Relaxed structures from a DFT study of these cases:
- bis(ethylcyclopentadienyl)ruthenium adsorbed on a full inhibitor layer of C6H6 (bound by C6H6 → C6H6*; 2.5 per nm²) on bare Ru(0001)
- the reaction Ru(EtCp)2 → C14H17Ru* + H* (by C-H scission; Ru(EtCp)2 = bis(ethylcyclopentadienyl)ruthenium) at a full inhibitor layer of C6H6 (bound by C6H6 → C6H6*; 2.5 per nm²) on bare Ru(0001)
- bis(ethylcyclopentadienyl)ruthenium adsorbed on a full inhibitor layer of C6H6 (bound by C6H6 → C6H6*; 2.5 per nm²), less one molecule per cell, on bare Ru(0001)
- the reaction Ru(EtCp)2 → C14H17Ru* + H* (by C-H scission; Ru(EtCp)2 = bis(ethylcyclopentadienyl)ruthenium) at a full inhibitor layer of C6H6 (bound by C6H6 → C6H6*; 2.5 per nm²), less one molecule per cell, on bare Ru(0001)

They can include metastable forms and reference structures, such as a clean host or a free molecule. Learned potentials proposed many of the starting structures, and made any amorphous part.

A slab (C32H36Ru101), relaxed in r2SCAN+rVV10 with the first 50 atoms held:
169
Lattice="13.485 0 0 -6.7425 11.6784 0 0 0 27.5" pbc="T T F"
Ru 0 1.557 6
Ru 2.697 1.557 6
Ru 5.394 1.557 6
Ru 8.091 1.557 6
Ru 10.788 1.557 6
Ru -1.349 3.893 6
Ru 1.348 3.893 6
Ru 4.045 3.893 6
Ru 6.742 3.893 6
Ru 9.439 3.893 6
Ru -2.697 6.229 6
Ru 0 6.229 6
Ru 2.697 6.229 6
Ru 5.394 6.229 6
Ru 8.091 6.229 6
Ru -4.046 8.564 6
Ru -1.349 8.564 6
Ru 1.348 8.564 6
Ru 4.045 8.564 6
Ru 6.742 8.564 6
Ru -5.394 10.9 6
Ru -2.697 10.9 6
Ru 0 10.9 6
Ru 2.697 10.9 6
Ru 5.394 10.9 6
Ru 1.348 0.779 8.126
Ru 4.045 0.779 8.126
Ru 6.742 0.779 8.126
Ru 9.439 0.779 8.126
Ru 12.136 0.779 8.126
Ru 0 3.114 8.126
Ru 2.697 3.114 8.126
Ru 5.394 3.114 8.126
Ru 8.091 3.114 8.126
Ru 10.788 3.114 8.126
Ru -1.349 5.45 8.126
Ru 1.348 5.45 8.126
Ru 4.045 5.45 8.126
Ru 6.742 5.45 8.126
Ru 9.439 5.45 8.126
Ru -2.697 7.786 8.126
Ru 0 7.786 8.126
Ru 2.697 7.786 8.126
Ru 5.394 7.786 8.126
Ru 8.091 7.786 8.126
Ru -4.046 10.121 8.126
Ru -1.349 10.121 8.126
Ru 1.348 10.121 8.126
Ru 4.045 10.121 8.126
Ru 6.742 10.121 8.126
Ru -0.011 1.566 10.248
Ru 2.708 1.565 10.231
Ru 10.784 1.557 10.247
Ru -1.352 3.89 10.221
Ru 1.338 3.902 10.236
Ru 6.732 3.884 10.242
Ru 0.004 6.223 10.249
Ru 5.379 6.225 10.24
Ru 8.101 6.238 10.236
Ru -4.05 8.566 10.24
Ru -1.338 8.558 10.221
Ru 4.038 8.565 10.223
Ru 6.744 8.562 10.243
Ru -5.384 10.89 10.249
Ru -2.699 10.899 10.224
Ru 2.693 10.897 10.24
Ru 5.396 1.565 10.266
Ru 8.085 1.573 10.275
Ru 4.061 3.902 10.255
Ru 9.431 3.895 10.269
Ru -2.697 6.227 10.252
Ru 2.699 6.224 10.274
Ru 1.362 8.574 10.255
Ru 0.007 10.909 10.285
Ru 5.392 10.906 10.255
Ru 1.331 0.776 12.26
Ru 3.996 0.762 12.297
Ru 6.751 0.797 12.347
Ru 9.415 0.778 12.276
Ru 12.166 0.769 12.301
Ru 2.687 3.111 12.283
Ru 8.069 3.142 12.319
Ru 10.75 3.096 12.346
Ru 1.376 5.431 12.294
Ru 4.081 5.407 12.327
Ru 9.412 5.446 12.284
Ru -1.333 5.45 12.315
Ru 6.726 5.485 12.286
Ru -2.704 7.769 12.34
Ru 0.012 7.783 12.268
Ru 5.409 7.778 12.268
Ru 8.039 7.776 12.303
Ru -1.36 10.116 12.296
Ru 6.732 10.169 12.262
Ru 0.052 3.101 12.363
Ru 2.703 7.725 12.383
Ru -4.109 10.144 12.43
Ru 1.331 10.132 12.425
Ru 4.104 10.157 12.378
Ru 5.413 3.112 12.607
H 3.94 2.298 13.269
C 12.136 2.254 14.388
C -0.023 4.338 14.424
C -2.499 4.431 14.403
C -1.236 5.134 14.438
C -3.137 7.995 14.441
C 3.564 8.048 14.42
C -1.889 8.681 14.424
C -4.359 8.783 14.354
C 4.301 9.307 14.42
C -1.821 10.117 14.399
C -3.075 10.853 14.381
H 7.805 1.685 14.517
C -0.076 2.912 14.499
C 10.91 3.003 14.48
C 2.138 8.053 14.485
C 1.421 9.322 14.5
C 3.594 10.548 14.464
C 2.142 10.551 14.476
H 3.73 0.231 14.643
C 5.723 2.53 14.619
Ru 6.346 4.524 14.551
H 8.179 8.279 14.58
C -4.331 10.199 14.556
H 12.117 1.197 14.659
H 0.908 4.821 14.725
H 10.093 4.978 14.691
H 2.736 2.536 14.829
H 4.086 7.159 14.752
H -1.016 8.13 14.759
H 5.321 9.297 14.794
C 6.796 1.569 14.907
H 0.763 2.351 14.888
H 10.023 2.532 14.892
H -1.199 6.09 14.948
H -3.171 7.032 14.936
H 1.639 7.187 14.91
H -0.984 10.619 14.868
H -5.202 10.735 14.916
H 1.657 11.423 14.89
H 4.091 11.406 14.901
H 8.602 6.276 15.001
H 0.453 9.335 14.98
H 6.182 7.349 15.374
C 7.798 5.823 15.548
C 4.678 2.22 15.607
H 3.438 3.935 15.554
C 3.335 2.857 15.702
C 6.507 6.385 15.735
C 6.448 0.826 16.027
H 8.659 3.866 16.246
C 7.823 4.546 16.194
H 3.635 5.916 16.332
C 5.15 1.227 16.446
H 7.066 0.099 16.54
C 5.725 5.477 16.528
C 6.56 4.364 16.816
H 2.306 1.483 17.036
C 2.563 2.544 16.977
H 1.633 3.114 17.018
C 4.379 5.76 17.118
H 4.618 0.807 17.291
H 6.248 3.477 17.348
H 4.676 7.887 17.449
H 4.051 4.888 17.686
H 3.147 2.786 17.869
C 4.41 6.996 18.021
H 3.431 7.167 18.472
H 5.143 6.878 18.821

A slab (C32H36Ru101), relaxed in r2SCAN+rVV10 with the first 50 atoms held:
169
Lattice="13.485 0 0 -6.7425 11.6784 0 0 0 27.5" pbc="T T F"
Ru 0 1.557 6
Ru 2.697 1.557 6
Ru 5.394 1.557 6
Ru 8.091 1.557 6
Ru 10.788 1.557 6
Ru -1.349 3.893 6
Ru 1.348 3.893 6
Ru 4.045 3.893 6
Ru 6.742 3.893 6
Ru 9.439 3.893 6
Ru -2.697 6.229 6
Ru 0 6.229 6
Ru 2.697 6.229 6
Ru 5.394 6.229 6
Ru 8.091 6.229 6
Ru -4.046 8.564 6
Ru -1.349 8.564 6
Ru 1.348 8.564 6
Ru 4.045 8.564 6
Ru 6.742 8.564 6
Ru -5.394 10.9 6
Ru -2.697 10.9 6
Ru 0 10.9 6
Ru 2.697 10.9 6
Ru 5.394 10.9 6
Ru 1.348 0.779 8.126
Ru 4.045 0.779 8.126
Ru 6.742 0.779 8.126
Ru 9.439 0.779 8.126
Ru 12.136 0.779 8.126
Ru 0 3.114 8.126
Ru 2.697 3.114 8.126
Ru 5.394 3.114 8.126
Ru 8.091 3.114 8.126
Ru 10.788 3.114 8.126
Ru -1.349 5.45 8.126
Ru 1.348 5.45 8.126
Ru 4.045 5.45 8.126
Ru 6.742 5.45 8.126
Ru 9.439 5.45 8.126
Ru -2.697 7.786 8.126
Ru 0 7.786 8.126
Ru 2.697 7.786 8.126
Ru 5.394 7.786 8.126
Ru 8.091 7.786 8.126
Ru -4.046 10.121 8.126
Ru -1.349 10.121 8.126
Ru 1.348 10.121 8.126
Ru 4.045 10.121 8.126
Ru 6.742 10.121 8.126
Ru 2.711 1.558 10.228
Ru 8.084 1.572 10.243
Ru 10.797 1.561 10.232
Ru -1.344 3.894 10.235
Ru 1.342 3.9 10.239
Ru 4.068 3.886 10.245
Ru 0.002 6.22 10.243
Ru 5.381 6.239 10.238
Ru -4.041 8.553 10.239
Ru -1.361 8.553 10.235
Ru 1.342 8.575 10.229
Ru 4.051 8.562 10.243
Ru 6.73 8.562 10.235
Ru -5.389 10.902 10.246
Ru -2.695 10.909 10.24
Ru 2.695 10.9 10.226
Ru 5.402 10.899 10.25
Ru -0.007 1.564 10.251
Ru 5.39 1.571 10.27
Ru 6.737 3.89 10.263
Ru 9.442 3.891 10.259
Ru -2.695 6.23 10.264
Ru 2.703 6.216 10.251
Ru 8.082 6.227 10.268
Ru 0.012 10.913 10.262
Ru 1.334 0.741 12.261
Ru 6.788 0.784 12.305
Ru 9.423 0.801 12.263
Ru 12.175 0.772 12.29
Ru 2.745 3.115 12.27
Ru 8.145 3.146 12.319
Ru 10.801 3.097 12.323
Ru 1.373 5.405 12.289
Ru 4.049 5.41 12.285
Ru 6.733 5.487 12.315
Ru 9.393 5.461 12.309
Ru 2.674 7.727 12.322
Ru -2.705 7.816 12.343
Ru -0.001 7.777 12.261
Ru 8.056 7.777 12.279
Ru -4.099 10.117 12.332
Ru -1.292 10.121 12.331
Ru 1.399 10.116 12.324
Ru 4.084 10.175 12.334
Ru 6.738 10.153 12.264
Ru 4.007 0.709 12.394
Ru 0.096 3.092 12.375
Ru -1.337 5.45 12.382
Ru 5.381 7.804 12.389
Ru 5.488 3.132 12.617
H 4.023 2.319 13.289
H 7.995 1.633 14.354
C -1.18 2.359 14.385
C 11.179 3.253 14.437
C 0.413 4.252 14.404
C 3.246 7.619 14.438
C 2.02 8.335 14.432
C 4.543 8.294 14.42
C -2.656 8.517 14.427
C -1.471 9.369 14.45
C 1.962 9.791 14.416
C 3.255 10.467 14.441
C -2.832 11.485 14.434
C 0.164 2.839 14.498
C -2.021 4.678 14.467
C -0.696 5.186 14.486
C -3.931 9.222 14.453
C 4.486 9.756 14.464
C -4.017 10.637 14.478
C -1.555 10.786 14.457
H 12.135 1.303 14.625
C 5.942 2.621 14.571
Ru 7.268 4.291 14.609
H 1.403 4.602 14.7
H 0.943 2.166 14.841
H 9.342 6.442 14.758
H 3.218 6.584 14.767
H 1.134 7.792 14.752
H -4.811 8.661 14.758
H -0.551 8.919 14.804
H 5.371 10.276 14.82
H -4.949 11.083 14.817
H -0.698 11.351 14.805
H 3.26 11.51 14.758
H 10.259 2.901 14.891
H -2.787 5.323 14.85
H -0.515 6.161 14.928
H 6.863 7.229 14.868
H 3.871 0.708 15.037
C 7.183 1.971 15.004
H 3.068 2.651 14.95
H -2.587 7.611 15.028
H 1.167 10.263 14.991
H 5.281 7.855 15.083
C 8.589 5.947 15.35
C 7.24 6.382 15.418
H 3.697 4.144 15.533
C 5.041 2.511 15.711
C 3.664 3.075 15.779
C 8.714 4.791 16.174
H 4.469 6.054 16.156
C 6.984 1.458 16.311
H 9.61 4.223 16.367
C 6.533 5.57 16.36
C 5.684 1.786 16.72
C 7.446 4.578 16.796
H 7.711 0.894 16.882
C 5.188 5.827 16.943
C 2.926 2.835 17.088
H 1.93 3.282 17.058
H 2.806 1.765 17.278
H 4.842 4.923 17.445
H 5.555 7.912 17.448
H 7.204 3.763 17.462
H 5.261 1.557 17.69
H 3.459 3.26 17.942
C 5.232 6.991 17.938
H 4.244 7.168 18.368
H 5.93 6.782 18.751

A slab (C32H36Ru101), relaxed in r2SCAN+rVV10 with the first 50 atoms held:
169
Lattice="13.485 0 0 -6.7425 11.6784 0 0 0 27.5" pbc="T T F"
Ru 0 1.557 6
Ru 2.697 1.557 6
Ru 5.394 1.557 6
Ru 8.091 1.557 6
Ru 10.788 1.557 6
Ru -1.349 3.893 6
Ru 1.348 3.893 6
Ru 4.045 3.893 6
Ru 6.742 3.893 6
Ru 9.439 3.893 6
Ru -2.697 6.229 6
Ru 0 6.229 6
Ru 2.697 6.229 6
Ru 5.394 6.229 6
Ru 8.091 6.229 6
Ru -4.046 8.564 6
Ru -1.349 8.564 6
Ru 1.348 8.564 6
Ru 4.045 8.564 6
Ru 6.742 8.564 6
Ru -5.394 10.9 6
Ru -2.697 10.9 6
Ru 0 10.9 6
Ru 2.697 10.9 6
Ru 5.394 10.9 6
Ru 1.348 0.779 8.126
Ru 4.045 0.779 8.126
Ru 6.742 0.779 8.126
Ru 9.439 0.779 8.126
Ru 12.136 0.779 8.126
Ru 0 3.114 8.126
Ru 2.697 3.114 8.126
Ru 5.394 3.114 8.126
Ru 8.091 3.114 8.126
Ru 10.788 3.114 8.126
Ru -1.349 5.45 8.126
Ru 1.348 5.45 8.126
Ru 4.045 5.45 8.126
Ru 6.742 5.45 8.126
Ru 9.439 5.45 8.126
Ru -2.697 7.786 8.126
Ru 0 7.786 8.126
Ru 2.697 7.786 8.126
Ru 5.394 7.786 8.126
Ru 8.091 7.786 8.126
Ru -4.046 10.121 8.126
Ru -1.349 10.121 8.126
Ru 1.348 10.121 8.126
Ru 4.045 10.121 8.126
Ru 6.742 10.121 8.126
Ru 2.703 1.56 10.225
Ru 10.783 1.555 10.246
Ru -1.353 3.889 10.222
Ru 6.735 3.887 10.235
Ru 0.001 6.223 10.244
Ru 5.387 6.228 10.232
Ru 8.103 6.238 10.232
Ru -4.051 8.563 10.24
Ru -1.34 8.559 10.224
Ru 4.038 8.562 10.221
Ru 6.742 8.563 10.243
Ru -5.386 10.893 10.249
Ru -2.701 10.904 10.242
Ru 2.693 10.898 10.24
Ru -0.012 1.564 10.253
Ru 5.393 1.564 10.257
Ru 8.089 1.572 10.271
Ru 1.347 3.895 10.259
Ru 4.06 3.901 10.264
Ru 9.432 3.894 10.268
Ru -2.694 6.227 10.252
Ru 2.697 6.224 10.277
Ru 1.358 8.574 10.252
Ru 0.005 10.905 10.281
Ru 5.392 10.906 10.257
Ru 1.339 0.783 12.26
Ru 4.018 0.794 12.287
Ru 6.73 0.793 12.345
Ru 9.412 0.77 12.274
Ru 12.165 0.768 12.305
Ru 0.03 3.092 12.346
Ru 2.71 3.076 12.303
Ru 8.058 3.142 12.312
Ru -1.335 5.444 12.314
Ru 1.359 5.447 12.309
Ru 9.416 5.437 12.284
Ru 6.726 5.483 12.279
Ru -2.703 7.76 12.347
Ru 0.007 7.778 12.27
Ru 5.403 7.78 12.266
Ru 8.03 7.769 12.306
Ru -1.367 10.11 12.3
Ru 6.728 10.17 12.263
Ru 10.733 3.092 12.36
Ru 4.096 5.407 12.357
Ru 2.699 7.739 12.376
Ru -4.115 10.133 12.416
Ru 1.325 10.128 12.416
Ru 4.1 10.152 12.38
Ru 5.381 3.085 12.485
H 2.736 4.713 13.359
C -4.419 8.713 14.344
H 7.72 1.669 14.444
C 12.056 2.223 14.382
C 10.863 4.371 14.39
C -1.37 5.102 14.445
C 3.527 8.042 14.425
C -1.949 8.604 14.443
C 4.279 9.291 14.424
C -1.874 10.042 14.394
C -3.128 10.779 14.377
C 5.592 2.409 14.472
C -0.17 2.912 14.487
C 10.819 2.943 14.492
C -0.151 4.335 14.467
Ru 6.234 4.43 14.493
C -3.199 7.927 14.45
C 2.104 8.064 14.482
C 1.397 9.337 14.497
C -4.385 10.131 14.541
C 3.586 10.539 14.465
C 2.134 10.557 14.471
H 3.675 0.155 14.635
H 2.651 2.367 14.631
H 8.116 8.212 14.571
H 12.066 1.165 14.654
H 9.954 4.901 14.664
C 6.699 1.484 14.779
H 0.763 4.836 14.781
H 4.035 7.144 14.752
H -1.076 8.058 14.788
H 5.299 9.27 14.8
H 0.679 2.361 14.863
H 9.935 2.449 14.884
H -3.253 6.95 14.912
H 1.593 7.196 14.89
H -1.044 10.543 14.877
H -5.26 10.669 14.891
H 1.659 11.438 14.876
H 4.089 11.39 14.908
H -1.362 6.06 14.951
H 8.479 6.195 15.038
H 0.424 9.356 14.965
H 3.277 3.767 15.438
H 6.049 7.244 15.354
C 4.571 2.093 15.466
C 3.209 2.683 15.542
C 7.661 5.722 15.548
C 6.362 6.274 15.706
C 6.378 0.766 15.93
H 8.515 3.761 16.239
C 7.677 4.437 16.174
H 3.476 5.767 16.195
C 5.076 1.135 16.337
H 7.023 0.081 16.468
C 5.562 5.349 16.462
H 2.187 1.232 16.802
C 2.423 2.299 16.789
C 6.395 4.236 16.753
H 1.484 2.852 16.852
C 4.192 5.607 17.007
H 4.556 0.722 17.192
H 6.075 3.337 17.258
H 4.448 7.73 17.391
H 3.854 4.718 17.546
H 2.997 2.515 17.694
C 4.172 6.823 17.935
H 3.175 6.974 18.352
H 4.875 6.699 18.76

A slab (C18H18Ru100), relaxed in r2SCAN+rVV10 with the first 50 atoms held:
136
Lattice="13.485 0 0 -6.7425 11.6784 0 0 0 22.5" pbc="T T F"
Ru 0 1.557 6
Ru 2.697 1.557 6
Ru 5.394 1.557 6
Ru 8.091 1.557 6
Ru 10.788 1.557 6
Ru -1.349 3.893 6
Ru 1.348 3.893 6
Ru 4.045 3.893 6
Ru 6.742 3.893 6
Ru 9.439 3.893 6
Ru -2.697 6.229 6
Ru 0 6.229 6
Ru 2.697 6.229 6
Ru 5.394 6.229 6
Ru 8.091 6.229 6
Ru -4.046 8.564 6
Ru -1.349 8.564 6
Ru 1.348 8.564 6
Ru 4.045 8.564 6
Ru 6.742 8.564 6
Ru -5.394 10.9 6
Ru -2.697 10.9 6
Ru 0 10.9 6
Ru 2.697 10.9 6
Ru 5.394 10.9 6
Ru 1.348 0.779 8.126
Ru 4.045 0.779 8.126
Ru 6.742 0.779 8.126
Ru 9.439 0.779 8.126
Ru 12.136 0.779 8.126
Ru 0 3.114 8.126
Ru 2.697 3.114 8.126
Ru 5.394 3.114 8.126
Ru 8.091 3.114 8.126
Ru 10.788 3.114 8.126
Ru -1.349 5.45 8.126
Ru 1.348 5.45 8.126
Ru 4.045 5.45 8.126
Ru 6.742 5.45 8.126
Ru 9.439 5.45 8.126
Ru -2.697 7.786 8.126
Ru 0 7.786 8.126
Ru 2.697 7.786 8.126
Ru 5.394 7.786 8.126
Ru 8.091 7.786 8.126
Ru -4.046 10.121 8.126
Ru -1.349 10.121 8.126
Ru 1.348 10.121 8.126
Ru 4.045 10.121 8.126
Ru 6.742 10.121 8.126
Ru 2.7 1.563 10.235
Ru 10.78 1.562 10.248
Ru -1.353 3.893 10.223
Ru 0.004 6.226 10.248
Ru -4.053 8.565 10.243
Ru -1.34 8.561 10.224
Ru 4.04 8.565 10.226
Ru -2.702 10.904 10.239
Ru 2.692 10.901 10.24
Ru -0.006 1.57 10.254
Ru 5.388 1.557 10.261
Ru 8.091 1.563 10.254
Ru 1.348 3.902 10.255
Ru 4.051 3.895 10.253
Ru 6.737 3.893 10.255
Ru 9.433 3.903 10.258
Ru -2.705 6.23 10.252
Ru 2.7 6.227 10.267
Ru 5.39 6.229 10.253
Ru 8.089 6.233 10.271
Ru 1.359 8.57 10.251
Ru 6.738 8.562 10.255
Ru -5.383 10.894 10.255
Ru -0.001 10.9 10.255
Ru 5.392 10.907 10.259
Ru 1.334 0.789 12.267
Ru 4.027 0.824 12.316
Ru 6.747 0.813 12.287
Ru 9.4 0.785 12.283
Ru 12.171 0.771 12.297
Ru 2.742 3.104 12.29
Ru 5.397 3.108 12.311
Ru 8.04 3.11 12.3
Ru 1.379 5.44 12.301
Ru 4.052 5.407 12.297
Ru 6.742 5.443 12.304
Ru 9.394 5.436 12.302
Ru -1.343 5.466 12.314
Ru -2.703 7.779 12.349
Ru 0.008 7.79 12.272
Ru 5.406 7.769 12.284
Ru 8.039 7.778 12.322
Ru -1.356 10.131 12.312
Ru 6.727 10.173 12.268
Ru 0.044 3.105 12.361
Ru 10.747 3.103 12.352
Ru 2.706 7.734 12.392
Ru 1.321 10.144 12.417
Ru -4.11 10.153 12.431
Ru 4.098 10.165 12.379
C -1.271 2.317 14.412
C -2.548 4.428 14.411
C -0.069 4.467 14.405
C -1.32 5.192 14.436
C 3.567 8.103 14.446
C -4.383 8.859 14.359
C 4.273 9.38 14.439
C -1.815 10.156 14.42
C -3.057 10.914 14.37
C -0.033 3.041 14.504
C 10.946 2.999 14.491
C -3.176 8.05 14.45
C 2.141 8.083 14.487
C -1.916 8.716 14.453
C 1.399 9.339 14.492
C -4.327 10.279 14.549
C 2.085 10.588 14.479
C 3.54 10.609 14.457
H 3.752 0.305 14.608
H 8.152 8.358 14.589
H 12.246 1.26 14.683
H 10.013 4.931 14.702
H 0.839 5.005 14.686
H 4.104 7.237 14.821
H -1.056 8.153 14.802
H 5.289 9.386 14.82
H 0.851 2.548 14.892
H 10.085 2.481 14.9
H -1.327 6.156 14.932
H -3.261 7.076 14.918
H 1.654 7.217 14.922
H -0.977 10.635 14.916
H -5.188 10.835 14.904
H 1.579 11.454 14.896
H 4.027 11.485 14.871
H 0.429 9.32 14.964

A slab (C32H36Ru101), relaxed in r2SCAN+rVV10 with the first 50 atoms held:
169
Lattice="13.485 0 0 -6.7425 11.6784 0 0 0 27.5" pbc="T T F"
Ru 0 1.557 6
Ru 2.697 1.557 6
Ru 5.394 1.557 6
Ru 8.091 1.557 6
Ru 10.788 1.557 6
Ru -1.349 3.893 6
Ru 1.348 3.893 6
Ru 4.045 3.893 6
Ru 6.742 3.893 6
Ru 9.439 3.893 6
Ru -2.697 6.229 6
Ru 0 6.229 6
Ru 2.697 6.229 6
Ru 5.394 6.229 6
Ru 8.091 6.229 6
Ru -4.046 8.564 6
Ru -1.349 8.564 6
Ru 1.348 8.564 6
Ru 4.045 8.564 6
Ru 6.742 8.564 6
Ru -5.394 10.9 6
Ru -2.697 10.9 6
Ru 0 10.9 6
Ru 2.697 10.9 6
Ru 5.394 10.9 6
Ru 1.348 0.779 8.126
Ru 4.045 0.779 8.126
Ru 6.742 0.779 8.126
Ru 9.439 0.779 8.126
Ru 12.136 0.779 8.126
Ru 0 3.114 8.126
Ru 2.697 3.114 8.126
Ru 5.394 3.114 8.126
Ru 8.091 3.114 8.126
Ru 10.788 3.114 8.126
Ru -1.349 5.45 8.126
Ru 1.348 5.45 8.126
Ru 4.045 5.45 8.126
Ru 6.742 5.45 8.126
Ru 9.439 5.45 8.126
Ru -2.697 7.786 8.126
Ru 0 7.786 8.126
Ru 2.697 7.786 8.126
Ru 5.394 7.786 8.126
Ru 8.091 7.786 8.126
Ru -4.046 10.121 8.126
Ru -1.349 10.121 8.126
Ru 1.348 10.121 8.126
Ru 4.045 10.121 8.126
Ru 6.742 10.121 8.126
Ru 2.695 1.552 10.245
Ru 10.785 1.563 10.233
Ru -1.359 3.89 10.239
Ru 1.352 3.9 10.24
Ru 9.448 3.889 10.249
Ru 0.009 6.227 10.232
Ru 2.698 6.221 10.245
Ru -1.355 8.562 10.243
Ru 1.346 8.568 10.25
Ru 4.049 8.562 10.223
Ru 6.742 8.563 10.239
Ru -2.698 10.9 10.225
Ru -0.005 1.546 10.256
Ru 5.401 1.553 10.255
Ru 8.095 1.559 10.264
Ru 4.051 3.892 10.259
Ru 6.742 3.892 10.262
Ru -2.708 6.227 10.254
Ru 5.387 6.227 10.257
Ru 8.079 6.229 10.254
Ru -4.041 8.563 10.259
Ru -5.391 10.897 10.268
Ru -0.003 10.907 10.265
Ru 2.693 10.894 10.259
Ru 5.391 10.885 10.262
Ru 1.325 0.75 12.301
Ru 4.051 0.821 12.347
Ru 6.799 0.804 12.319
Ru 9.426 0.814 12.292
Ru 12.157 0.766 12.281
Ru 0.028 3.056 12.327
Ru 2.726 3.143 12.28
Ru 5.416 3.15 12.301
Ru 8.086 3.114 12.305
Ru 1.314 5.415 12.349
Ru 4.054 5.391 12.315
Ru 6.762 5.422 12.302
Ru -1.384 5.495 12.343
Ru 9.398 5.483 12.291
Ru 8.099 7.74 12.286
Ru -2.72 7.773 12.297
Ru 0 7.779 12.276
Ru 2.662 7.758 12.327
Ru -1.321 10.102 12.331
Ru 1.344 10.142 12.309
Ru 4.036 10.15 12.341
Ru 6.735 10.134 12.304
Ru 10.793 3.114 12.384
Ru 5.427 7.76 12.351
Ru -4.081 10.092 12.357
C -0.706 2.831 14.438
C -1.986 3.532 14.433
C 0.543 3.512 14.448
C 0.629 4.97 14.417
C 4.052 7.157 14.415
C 2.798 9.284 14.362
C 5.26 9.315 14.416
C -2.732 9.489 14.423
C -4.019 11.596 14.414
C -1.547 11.663 14.412
C 3.944 0.683 14.484
C -1.897 4.99 14.472
C -0.651 5.676 14.47
C 2.79 7.847 14.454
C 5.295 7.876 14.491
C 4.018 10.037 14.471
C -3.998 10.161 14.501
C -1.493 10.223 14.464
H 1.869 9.796 14.623
H 1.793 0.42 14.696
H 6.093 0.535 14.699
H 4.065 6.101 14.695
H -2.709 8.434 14.704
H 6.167 9.856 14.699
H -0.714 1.791 14.752
H 1.425 2.969 14.785
H -2.778 5.531 14.808
H -0.636 6.711 14.811
H 3.923 1.682 14.904
H 1.93 7.363 14.903
H 6.164 7.386 14.915
H -4.851 9.634 14.914
H -0.623 9.75 14.904
H 3.979 11.036 14.891
H 10.715 3.079 15.039
H 1.447 5.398 14.998
H 8.727 2.383 15.285
H 1.536 11.455 15.589
H 12.253 0.277 16.076
C 8.477 1.9 16.221
C 8.223 0.505 16.383
H 0.548 9.378 16.598
H 4.355 9.513 17.008
C 11.941 0.551 17.074
H -1.271 2.775 17.107
H 6.837 9.639 17.317
H 2.139 9.388 17.356
C 8.283 2.529 17.485
C 11.935 1.869 17.623
C 1.068 9.404 17.558
C 7.865 0.256 17.746
Ru 9.898 1.075 17.683
H 8.397 3.581 17.695
H 6.179 8.155 18.016
C 4.775 9.816 17.971
H 0.804 8.491 18.095
C 6.188 9.243 18.102
C 4.769 11.307 18.081
C 7.909 1.518 18.423
C 0.679 10.64 18.357
H -0.413 10.667 18.47
H 4.128 9.394 18.746
C 11.497 1.772 18.978
H 6.633 9.51 19.063
C 11.24 0.395 19.259
H 1.085 10.573 19.37
H 7.687 1.672 19.469
H 11.383 2.594 19.668
H 4.156 11.668 20.201
